Relaxed surfaces of CaAs2P (P-1)

Miller indices refer to the conventional cell with roughly a = 5.8 Å, b = 5.8 Å, c = 5.8 Å, alpha = 80.1°, beta = 69.3°, gamma = 75.8°. A slab's termination, or an adsorbate's site, needn't be the most stable one. Unless it was free, the lattice is the bulk crystal's, which may come from another functional.

A (100) slab (12 As, 6 Ca and 6 P atoms), relaxed in r2SCAN with the first 8 atoms held:
24
Lattice="5.8043 0 0 0.9817 5.7808 0 0 0 29.3762" pbc="T T F"
Ca 2.814 2.854 12.86
As 5.284 5.258 13.532
As 2.913 5.767 13.506
P 5.627 2.963 13.78
P 4.419 2.529 15.597
As 4.762 0.234 15.845
As 2.31 5.506 15.87
Ca 1.428 2.638 16.517
As 1.514 4.055 7.959
Ca 1.311 1.165 8.062
As 3.89 3.543 8.132
P 4.154 1.267 8.544
P 3.009 0.794 10.399
As 0.93 3.798 10.371
As 4.332 4.254 10.451
Ca 5.786 0.917 11.285
Ca 4.26 4.575 18.091
As 5.713 1.238 18.926
As 3.311 1.694 19.005
P 1.232 4.698 18.978
P 5.891 4.225 20.832
As 0.351 1.949 21.244
Ca 2.93 4.327 21.314
As 2.727 1.437 21.418

A (1-10) slab (12 As, 6 Ca and 6 P atoms), relaxed in r2SCAN:
24
Lattice="5.8636 0 0 2.8502 8.6597 0 0 0 24.2095" pbc="T T F"
P 4.887 4.541 7.725
As 7.147 5.015 7.721
As 1.995 1.436 7.815
Ca 4.879 1.519 8.661
Ca 4.622 7.198 8.858
As 7.515 6.963 9.207
As 2.039 3.304 9.344
P 4.242 4.101 9.787
P 0.847 0.4 11.061
As 3.094 1.034 11.312
As 6.522 6.14 11.282
Ca 6.268 3.12 12.032
Ca 3.515 5.88 12.177
As 3.262 2.86 12.927
As 6.689 7.966 12.897
P 3.073 8.6 13.148
P 5.541 4.898 14.422
As 1.881 5.696 14.866
As 2.268 2.037 15.002
Ca 5.162 1.802 15.351
Ca 4.904 7.481 15.549
As 7.788 7.564 16.394
As 2.637 3.985 16.489
P 4.896 4.459 16.484
